Relaxed structures from a DFT study of the prismatic ⟨a⟩ edge dislocation in Zr (P63/mmc)

They can include metastable forms and reference structures, such as a clean host or a free molecule. Learned potentials proposed many of the starting structures, and made any amorphous part.

A clean dipole's atoms and cell (Zr324), relaxed in PBEsol:
324
Lattice="42.8237 0 0 1.5176 33.2295 0 0 0 5.1231" pbc="T T T"
Zr 33.686 1.547 0.001
Zr 27.127 1.634 0.001
Zr 30.402 1.568 0.001
Zr 36.968 1.576 0.001
Zr 40.248 1.644 0.001
Zr 0.721 1.748 0.001
Zr 23.851 1.734 0.001
Zr 4.044 1.891 0.001
Zr 20.557 1.862 0.001
Zr 7.347 1.978 0.001
Zr 10.655 2.001 0.001
Zr 13.966 1.997 0.001
Zr 17.267 1.962 0.001
Zr 28.782 4.323 0.002
Zr 32.047 4.273 0.001
Zr 35.314 4.275 0.001
Zr 38.585 4.325 0.001
Zr 25.514 4.411 0.002
Zr 41.864 4.41 0.001
Zr 2.339 4.529 0.001
Zr 22.233 4.526 0.001
Zr 5.677 4.675 0.001
Zr 8.993 4.727 0.001
Zr 12.304 4.739 0.001
Zr 15.613 4.722 0.001
Zr 18.921 4.664 0.001
Zr 30.444 7.037 0.001
Zr 33.675 7.01 0.001
Zr 36.91 7.033 0.001
Zr 27.207 7.11 0.002
Zr 40.159 7.102 0.001
Zr 0.612 7.207 0.001
Zr 23.946 7.215 0.002
Zr 3.944 7.341 0
Zr 20.635 7.343 0.002
Zr 7.334 7.529 -0.001
Zr 17.26 7.517 0.002
Zr 10.646 7.57 0
Zr 13.945 7.566 0.001
Zr 28.945 9.842 0.001
Zr 32.092 9.787 0.001
Zr 35.245 9.782 0.001
Zr 38.395 9.829 0.001
Zr 25.811 9.935 0.002
Zr 41.533 9.92 0.001
Zr 1.819 10.053 0
Zr 22.7 10.062 0.002
Zr 19.651 10.249 0.002
Zr 4.858 10.262 0
Zr 7.834 10.511 0.001
Zr 16.665 10.491 0.001
Zr 10.78 10.571 0.001
Zr 13.715 10.566 0.001
Zr 30.563 12.614 0.001
Zr 33.664 12.576 0.001
Zr 36.764 12.601 0.001
Zr 27.467 12.698 0.001
Zr 39.862 12.679 0.001
Zr 24.388 12.821 0.002
Zr 42.941 12.805 0.001
Zr 3.158 13.001 0
Zr 21.344 13.004 0.002
Zr 6.184 13.216 0.001
Zr 18.317 13.209 0.002
Zr 9.227 13.327 0.001
Zr 12.251 13.349 0.001
Zr 15.274 13.323 0.002
Zr 32.131 15.409 0.001
Zr 35.187 15.401 0.001
Zr 29.065 15.475 0.001
Zr 38.251 15.455 0.001
Zr 26.002 15.589 0.001
Zr 41.315 15.566 0.001
Zr 1.535 15.742 0.001
Zr 22.958 15.758 0.001
Zr 4.58 15.932 0.001
Zr 19.911 15.936 0.001
Zr 7.648 16.063 0.001
Zr 10.717 16.135 0.001
Zr 13.777 16.134 0.001
Zr 16.846 16.062 0.001
Zr 33.655 18.247 0.001
Zr 30.633 18.261 0.001
Zr 36.674 18.252 0.001
Zr 39.712 18.323 0.001
Zr 27.591 18.352 0.001
Zr 24.551 18.514 0.001
Zr 42.749 18.486 0.001
Zr 2.979 18.657 0.001
Zr 21.495 18.672 0.001
Zr 6.057 18.783 0.001
Zr 18.417 18.789 0.001
Zr 9.145 18.873 0.001
Zr 12.239 18.911 0.001
Zr 15.332 18.874 0.001
Zr 29.163 21.101 0.001
Zr 32.15 21.105 0
Zr 35.152 21.11 0.002
Zr 38.144 21.092 0.001
Zr 26.154 21.238 0.001
Zr 41.141 21.205 0.002
Zr 1.357 21.369 0.002
Zr 23.102 21.397 0.001
Zr 4.444 21.498 0.001
Zr 20.012 21.514 0.001
Zr 7.55 21.595 0.001
Zr 16.907 21.604 0.001
Zr 10.668 21.653 0.001
Zr 13.792 21.655 0.001
Zr 27.756 23.977 0
Zr 30.703 23.988 0.004
Zr 33.654 23.986 0.002
Zr 36.608 23.988 0.002
Zr 39.545 23.972 0.003
Zr 24.729 24.11 0
Zr 42.546 24.081 0.002
Zr 2.803 24.197 0.002
Zr 21.638 24.222 0
Zr 5.921 24.299 0.001
Zr 18.517 24.317 0.001
Zr 9.064 24.37 0.001
Zr 12.22 24.398 0.001
Zr 15.375 24.38 0.001
Zr 26.846 26.801 0
Zr 30.21 26.793 0
Zr 33.559 26.795 0.001
Zr 36.902 26.793 0.002
Zr 40.268 26.783 0.002
Zr 23.539 26.907 0.001
Zr 43.634 26.872 0.002
Zr 4.097 26.977 0.001
Zr 20.282 27.006 0.001
Zr 7.349 27.059 0.001
Zr 10.586 27.108 0.001
Zr 13.818 27.117 0.001
Zr 17.048 27.08 0.001
Zr 28.583 29.438 0.001
Zr 31.894 29.421 0.001
Zr 35.222 29.419 0.001
Zr 38.546 29.414 0.001
Zr 25.3 29.528 0.001
Zr 41.847 29.461 0.001
Zr 2.339 29.596 0.001
Zr 5.634 29.711 0.001
Zr 22.011 29.655 0.001
Zr 8.914 29.786 0.001
Zr 12.189 29.82 0.001
Zr 15.465 29.808 0.001
Zr 18.737 29.752 0.001
Zr 30.255 32.114 0.001
Zr 33.556 32.084 0.001
Zr 36.866 32.086 0.001
Zr 40.161 32.127 0.001
Zr 26.975 32.19 0.001
Zr 43.453 32.214 0.001
Zr 23.69 32.303 0.001
Zr 3.948 32.351 0.001
Zr 20.403 32.42 0.001
Zr 7.246 32.456 0.001
Zr 10.534 32.509 0.001
Zr 13.829 32.518 0.001
Zr 17.121 32.493 0.001
Zr 28.745 0.747 2.562
Zr 32.035 0.717 2.562
Zr 35.33 0.722 2.562
Zr 25.464 0.826 2.562
Zr 38.619 0.769 2.562
Zr 22.175 0.946 2.562
Zr 41.914 0.867 2.562
Zr 2.41 1.005 2.562
Zr 5.704 1.098 2.562
Zr 8.996 1.145 2.562
Zr 15.611 1.126 2.562
Zr 18.892 1.055 2.562
Zr 12.306 1.152 2.562
Zr 30.402 3.431 2.563
Zr 33.677 3.414 2.563
Zr 36.953 3.441 2.563
Zr 27.131 3.492 2.563
Zr 40.231 3.511 2.562
Zr 0.7 3.622 2.562
Zr 23.856 3.593 2.563
Zr 20.565 3.721 2.563
Zr 4.016 3.76 2.563
Zr 7.315 3.819 2.563
Zr 10.639 3.816 2.562
Zr 13.968 3.813 2.562
Zr 17.282 3.802 2.563
Zr 32.055 6.12 2.563
Zr 35.286 6.123 2.562
Zr 25.589 6.239 2.563
Zr 28.825 6.161 2.563
Zr 38.522 6.167 2.562
Zr 41.77 6.245 2.562
Zr 2.228 6.348 2.562
Zr 22.329 6.339 2.563
Zr 5.584 6.449 2.561
Zr 8.956 6.441 2.562
Zr 12.301 6.439 2.563
Zr 15.649 6.441 2.564
Zr 19.012 6.443 2.563
Zr 33.662 8.836 2.563
Zr 27.367 8.927 2.563
Zr 30.508 8.86 2.563
Zr 36.818 8.859 2.563
Zr 39.963 8.924 2.562
Zr 24.25 9.025 2.563
Zr 43.085 9.022 2.562
Zr 3.35 9.136 2.561
Zr 21.163 9.137 2.563
Zr 9.299 9.244 2.562
Zr 12.252 9.247 2.561
Zr 15.203 9.246 2.562
Zr 6.361 9.262 2.561
Zr 18.145 9.267 2.563
Zr 28.98 11.639 2.563
Zr 32.095 11.583 2.563
Zr 35.218 11.579 2.562
Zr 38.337 11.63 2.562
Zr 25.877 11.733 2.563
Zr 41.445 11.722 2.562
Zr 1.712 11.845 2.562
Zr 22.79 11.854 2.563
Zr 4.758 12.01 2.562
Zr 19.743 12.013 2.563
Zr 7.759 12.14 2.562
Zr 10.748 12.124 2.562
Zr 13.751 12.128 2.563
Zr 16.738 12.144 2.563
Zr 33.651 14.324 2.563
Zr 30.559 14.368 2.562
Zr 36.744 14.353 2.563
Zr 39.833 14.438 2.563
Zr 27.474 14.458 2.562
Zr 24.398 14.578 2.562
Zr 42.914 14.558 2.563
Zr 3.147 14.726 2.562
Zr 21.344 14.739 2.563
Zr 6.184 14.896 2.562
Zr 18.305 14.898 2.563
Zr 9.224 14.979 2.563
Zr 12.243 14.987 2.563
Zr 15.263 14.979 2.563
Zr 32.116 17.105 2.562
Zr 35.176 17.096 2.562
Zr 29.047 17.185 2.562
Zr 38.244 17.159 2.563
Zr 25.983 17.317 2.562
Zr 41.314 17.282 2.563
Zr 1.537 17.467 2.562
Zr 22.938 17.496 2.562
Zr 4.58 17.65 2.562
Zr 19.893 17.662 2.562
Zr 7.642 17.769 2.562
Zr 10.707 17.831 2.562
Zr 13.762 17.83 2.562
Zr 16.828 17.77 2.563
Zr 30.622 19.92 2.562
Zr 33.647 19.886 2.562
Zr 36.671 19.901 2.563
Zr 27.58 20.045 2.562
Zr 39.712 20 2.563
Zr 42.739 20.205 2.563
Zr 24.552 20.253 2.562
Zr 2.952 20.408 2.563
Zr 21.505 20.431 2.562
Zr 6.028 20.542 2.562
Zr 18.422 20.549 2.562
Zr 9.124 20.627 2.563
Zr 15.325 20.627 2.562
Zr 12.225 20.659 2.563
Zr 32.191 22.672 2.561
Zr 35.127 22.66 2.563
Zr 38.071 22.708 2.563
Zr 29.239 22.766 2.562
Zr 41.042 22.94 2.564
Zr 26.246 23.008 2.562
Zr 1.249 23.158 2.563
Zr 23.189 23.19 2.562
Zr 4.352 23.3 2.563
Zr 20.074 23.313 2.562
Zr 7.487 23.396 2.562
Zr 10.636 23.45 2.562
Zr 16.938 23.401 2.562
Zr 13.79 23.451 2.562
Zr 28.598 25.734 2.561
Zr 31.919 25.672 2.562
Zr 35.218 25.661 2.563
Zr 38.527 25.694 2.564
Zr 25.226 25.906 2.561
Zr 41.909 25.871 2.564
Zr 2.427 26.01 2.563
Zr 21.922 26.033 2.562
Zr 5.709 26.12 2.563
Zr 18.664 26.135 2.562
Zr 8.96 26.195 2.563
Zr 12.197 26.224 2.562
Zr 15.428 26.203 2.562
Zr 30.25 28.517 2.562
Zr 33.56 28.496 2.563
Zr 36.869 28.503 2.563
Zr 40.183 28.549 2.563
Zr 26.941 28.584 2.562
Zr 23.633 28.723 2.562
Zr 43.522 28.687 2.562
Zr 4 28.81 2.562
Zr 20.354 28.835 2.562
Zr 7.282 28.9 2.562
Zr 17.086 28.92 2.562
Zr 10.554 28.955 2.562
Zr 13.821 28.964 2.562
Zr 31.898 31.239 2.563
Zr 35.207 31.232 2.563
Zr 28.597 31.281 2.562
Zr 38.515 31.25 2.563
Zr 41.819 31.329 2.562
Zr 25.307 31.388 2.562
Zr 2.317 31.47 2.562
Zr 22.015 31.513 2.562
Zr 5.616 31.579 2.562
Zr 18.74 31.61 2.562
Zr 8.898 31.652 2.562
Zr 12.18 31.686 2.562
Zr 15.464 31.672 2.562

A clean dipole's atoms and cell (Zr324), relaxed in PBEsol:
324
Lattice="42.8226 0 0 1.4974 33.2304 0 0 0 5.1231" pbc="T T T"
Zr 32.225 1.547 0.001
Zr 25.666 1.626 0.001
Zr 28.941 1.563 0.001
Zr 35.507 1.579 0.001
Zr 22.391 1.724 0.001
Zr 38.789 1.651 0.001
Zr 19.099 1.85 0.001
Zr 42.088 1.758 0.001
Zr 2.587 1.899 0.001
Zr 5.89 1.979 0.001
Zr 9.198 2 0.001
Zr 12.508 1.995 0.001
Zr 15.808 1.955 0.001
Zr 27.319 4.317 0.001
Zr 30.584 4.271 0.001
Zr 33.851 4.277 0.001
Zr 37.123 4.33 0.001
Zr 24.051 4.402 0.001
Zr 40.405 4.419 0.001
Zr 0.883 4.541 0.001
Zr 20.772 4.515 0.001
Zr 4.221 4.68 0
Zr 7.535 4.727 0
Zr 10.845 4.737 0
Zr 14.154 4.718 0.001
Zr 17.463 4.653 0.001
Zr 28.977 7.032 0.001
Zr 32.208 7.009 0.001
Zr 35.445 7.036 0.001
Zr 25.741 7.102 0.001
Zr 38.695 7.109 0
Zr 22.483 7.205 0.001
Zr 41.977 7.218 0
Zr 19.177 7.332 0.002
Zr 15.806 7.502 0.002
Zr 9.185 7.571 0
Zr 12.485 7.562 0.001
Zr 27.468 9.835 0.001
Zr 30.615 9.784 0.001
Zr 33.769 9.782 0.001
Zr 36.918 9.834 0.001
Zr 24.332 9.925 0.001
Zr 40.053 9.928 0
Zr 21.217 10.048 0.002
Zr 43.158 10.069 0
Zr 18.161 10.23 0.001
Zr 3.366 10.286 0
Zr 6.337 10.522 0.001
Zr 15.169 10.471 0.001
Zr 12.216 10.562 0.002
Zr 29.081 12.609 0.001
Zr 32.182 12.574 0
Zr 35.282 12.604 0.001
Zr 25.984 12.688 0.001
Zr 38.378 12.686 0.001
Zr 22.902 12.808 0.001
Zr 41.454 12.819 0
Zr 1.669 13.021 0
Zr 19.855 12.986 0.001
Zr 4.696 13.229 0
Zr 16.827 13.191 0.002
Zr 7.737 13.33 0
Zr 10.761 13.347 0.001
Zr 13.786 13.315 0.002
Zr 30.645 15.405 0.001
Zr 33.7 15.402 0.001
Zr 27.578 15.467 0.001
Zr 36.763 15.461 0.001
Zr 24.513 15.577 0.001
Zr 39.825 15.577 0.001
Zr 21.468 15.742 0.001
Zr 42.868 15.759 0.001
Zr 3.091 15.946 0
Zr 18.422 15.921 0.001
Zr 6.16 16.071 0
Zr 9.228 16.136 0
Zr 12.289 16.129 0.001
Zr 15.357 16.051 0.001
Zr 32.164 18.246 0
Zr 26.101 18.34 0
Zr 29.143 18.255 0
Zr 35.183 18.255 0
Zr 38.222 18.333 0.001
Zr 23.061 18.5 0.001
Zr 41.258 18.5 0.001
Zr 1.491 18.669 0
Zr 20.006 18.659 0.001
Zr 4.571 18.792 0
Zr 16.93 18.778 0.001
Zr 7.659 18.878 0
Zr 10.753 18.909 0
Zr 13.845 18.867 0.001
Zr 27.67 21.092 0
Zr 30.657 21.103 0
Zr 33.659 21.11 0.001
Zr 36.649 21.095 0.001
Zr 24.662 21.226 0
Zr 39.648 21.217 0.002
Zr 21.613 21.384 0
Zr 42.691 21.381 0.001
Zr 2.957 21.507 0.001
Zr 18.524 21.504 0
Zr 6.064 21.601 0.001
Zr 15.421 21.596 0
Zr 9.183 21.654 0.001
Zr 12.306 21.651 0.001
Zr 26.262 23.969 0
Zr 29.206 23.986 0.001
Zr 32.157 23.986 0.002
Zr 35.11 23.99 0.001
Zr 38.047 23.975 0.002
Zr 23.239 24.1 0
Zr 41.054 24.092 0.002
Zr 1.316 24.207 0.001
Zr 20.15 24.212 0
Zr 4.436 24.306 0.001
Zr 17.032 24.309 0
Zr 7.58 24.373 0
Zr 10.737 24.397 0
Zr 13.891 24.375 0
Zr 25.373 26.793 0
Zr 32.084 26.794 0
Zr 35.427 26.795 0.001
Zr 38.796 26.786 0.002
Zr 22.06 26.898 0
Zr 42.157 26.881 0.001
Zr 2.619 26.984 0.001
Zr 18.802 26.998 0
Zr 5.869 27.064 0.001
Zr 9.106 27.109 0.001
Zr 12.338 27.114 0
Zr 15.568 27.074 0
Zr 27.105 29.433 0.001
Zr 30.417 29.42 0.001
Zr 33.745 29.419 0.001
Zr 37.069 29.417 0.001
Zr 23.822 29.517 0
Zr 40.369 29.47 0
Zr 20.533 29.645 0
Zr 43.685 29.606 0.001
Zr 4.156 29.718 0.001
Zr 17.258 29.744 0
Zr 7.435 29.79 0.001
Zr 10.712 29.819 0.001
Zr 13.987 29.804 0.001
Zr 28.775 32.11 0.001
Zr 32.078 32.083 0.001
Zr 35.388 32.089 0.001
Zr 38.681 32.134 0.001
Zr 25.495 32.182 0.001
Zr 41.975 32.224 0.001
Zr 22.211 32.292 0.001
Zr 2.471 32.361 0.001
Zr 18.923 32.411 0.001
Zr 5.767 32.461 0.001
Zr 9.057 32.51 0.001
Zr 12.352 32.516 0.001
Zr 15.642 32.488 0.001
Zr 27.284 0.742 2.562
Zr 30.574 0.715 2.562
Zr 33.87 0.724 2.562
Zr 24.003 0.816 2.562
Zr 37.159 0.775 2.562
Zr 20.715 0.934 2.562
Zr 40.456 0.877 2.562
Zr 0.952 1.013 2.562
Zr 17.431 1.046 2.562
Zr 4.245 1.101 2.562
Zr 7.539 1.144 2.562
Zr 10.849 1.148 2.562
Zr 14.151 1.12 2.562
Zr 28.938 3.427 2.562
Zr 32.214 3.413 2.562
Zr 35.49 3.445 2.562
Zr 25.668 3.484 2.562
Zr 38.77 3.518 2.562
Zr 22.393 3.582 2.562
Zr 42.065 3.632 2.562
Zr 19.105 3.709 2.562
Zr 2.558 3.767 2.562
Zr 5.859 3.816 2.562
Zr 9.183 3.813 2.562
Zr 12.511 3.812 2.562
Zr 15.821 3.797 2.562
Zr 30.586 6.117 2.562
Zr 33.818 6.124 2.562
Zr 24.122 6.23 2.562
Zr 27.356 6.155 2.562
Zr 37.055 6.171 2.562
Zr 20.866 6.33 2.562
Zr 40.307 6.252 2.562
Zr 0.771 6.356 2.562
Zr 4.135 6.447 2.561
Zr 7.502 6.438 2.561
Zr 10.845 6.438 2.562
Zr 14.193 6.44 2.563
Zr 17.556 6.435 2.563
Zr 32.184 8.835 2.562
Zr 25.888 8.919 2.562
Zr 29.03 8.855 2.562
Zr 35.34 8.861 2.562
Zr 38.484 8.93 2.562
Zr 22.768 9.016 2.563
Zr 41.603 9.03 2.561
Zr 1.862 9.146 2.561
Zr 19.678 9.127 2.563
Zr 7.802 9.243 2.564
Zr 10.755 9.246 2.562
Zr 13.706 9.246 2.56
Zr 4.865 9.258 2.56
Zr 16.652 9.259 2.563
Zr 27.498 11.633 2.562
Zr 30.613 11.58 2.562
Zr 33.736 11.579 2.562
Zr 36.854 11.634 2.562
Zr 24.394 11.723 2.562
Zr 39.961 11.73 2.562
Zr 21.305 11.842 2.563
Zr 43.049 11.858 2.561
Zr 3.267 12.023 2.561
Zr 18.254 11.999 2.562
Zr 6.265 12.139 2.562
Zr 9.256 12.123 2.561
Zr 12.258 12.129 2.563
Zr 15.245 12.135 2.563
Zr 32.165 14.322 2.562
Zr 25.988 14.449 2.562
Zr 29.073 14.362 2.562
Zr 35.259 14.357 2.562
Zr 38.347 14.445 2.563
Zr 22.91 14.567 2.562
Zr 41.426 14.569 2.562
Zr 1.657 14.74 2.562
Zr 19.854 14.725 2.562
Zr 4.694 14.906 2.562
Zr 16.814 14.885 2.562
Zr 7.731 14.98 2.562
Zr 10.749 14.986 2.562
Zr 13.771 14.974 2.563
Zr 30.628 17.101 2.562
Zr 33.688 17.097 2.562
Zr 27.559 17.176 2.562
Zr 36.756 17.165 2.562
Zr 24.494 17.305 2.562
Zr 39.824 17.294 2.562
Zr 21.447 17.482 2.562
Zr 42.87 17.482 2.562
Zr 18.403 17.649 2.562
Zr 3.09 17.662 2.562
Zr 6.153 17.775 2.562
Zr 9.217 17.832 2.562
Zr 12.272 17.825 2.562
Zr 15.339 17.761 2.562
Zr 29.131 19.913 2.561
Zr 32.156 19.885 2.562
Zr 35.179 19.904 2.562
Zr 26.089 20.033 2.561
Zr 38.221 20.011 2.563
Zr 23.061 20.238 2.561
Zr 41.247 20.221 2.563
Zr 1.463 20.421 2.562
Zr 20.015 20.418 2.561
Zr 16.934 20.539 2.562
Zr 4.54 20.551 2.562
Zr 7.636 20.631 2.562
Zr 13.837 20.62 2.562
Zr 10.737 20.657 2.562
Zr 30.694 22.668 2.562
Zr 33.629 22.662 2.562
Zr 36.574 22.717 2.562
Zr 27.743 22.752 2.562
Zr 24.753 22.993 2.561
Zr 39.547 22.958 2.563
Zr 21.701 23.177 2.561
Zr 42.582 23.171 2.563
Zr 2.866 23.309 2.562
Zr 18.587 23.302 2.561
Zr 6.002 23.402 2.562
Zr 12.305 23.447 2.562
Zr 15.452 23.394 2.562
Zr 9.151 23.451 2.562
Zr 27.124 25.723 2.561
Zr 30.442 25.668 2.562
Zr 33.741 25.662 2.563
Zr 37.051 25.701 2.563
Zr 23.75 25.895 2.561
Zr 40.436 25.884 2.563
Zr 20.443 26.022 2.561
Zr 43.772 26.02 2.562
Zr 4.23 26.128 2.562
Zr 17.183 26.126 2.561
Zr 7.48 26.198 2.562
Zr 10.716 26.223 2.562
Zr 13.947 26.197 2.562
Zr 28.773 28.512 2.562
Zr 32.082 28.495 2.562
Zr 35.392 28.506 2.562
Zr 25.464 28.573 2.562
Zr 38.706 28.556 2.562
Zr 22.154 28.712 2.562
Zr 42.044 28.698 2.562
Zr 2.521 28.818 2.562
Zr 18.874 28.826 2.561
Zr 5.802 28.905 2.562
Zr 15.606 28.912 2.562
Zr 9.074 28.957 2.562
Zr 12.341 28.96 2.562
Zr 30.419 31.236 2.562
Zr 33.729 31.233 2.562
Zr 27.118 31.274 2.562
Zr 37.037 31.255 2.562
Zr 40.34 31.338 2.562
Zr 23.828 31.376 2.562
Zr 20.535 31.503 2.562
Zr 43.662 31.479 2.562
Zr 4.137 31.585 2.562
Zr 17.259 31.602 2.562
Zr 7.419 31.655 2.562
Zr 10.701 31.685 2.562
Zr 13.985 31.667 2.562
Zr 2.494 7.356 5.122
Zr 5.877 7.536 5.122
Zr 9.281 10.571 5.121
Zr 28.736 26.791 5.122
